Relaxed crystal structures

La3Ge (P42/n), relaxed in PBEsol:
{"group": "P4_2/n", "origin": 2, "cell": {"a": 12.431, "c": 6.145}, "sites": [["La", "8g", 0.025, 0.5777, 0.2593], ["La", "8g", 0.1146, 0.2125, 0.0096], ["La", "8g", 0.1317, 0.6692, 0.7381], ["Ge", "8g", 0.0452, 0.1984, 0.517]]}

Nb3Ge (P42/n), no spin, relaxed in r2SCAN:
{"group": "P4_2/n", "origin": 2, "cell": {"a": 10.312, "c": 5.265}, "sites": [["Nb", "8g", 0.037, 0.56, 0.2342], ["Nb", "8g", 0.1016, 0.2333, 0.0293], ["Nb", "8g", 0.154, 0.666, 0.7136], ["Ge", "8g", 0.0453, 0.2223, 0.5335]]}
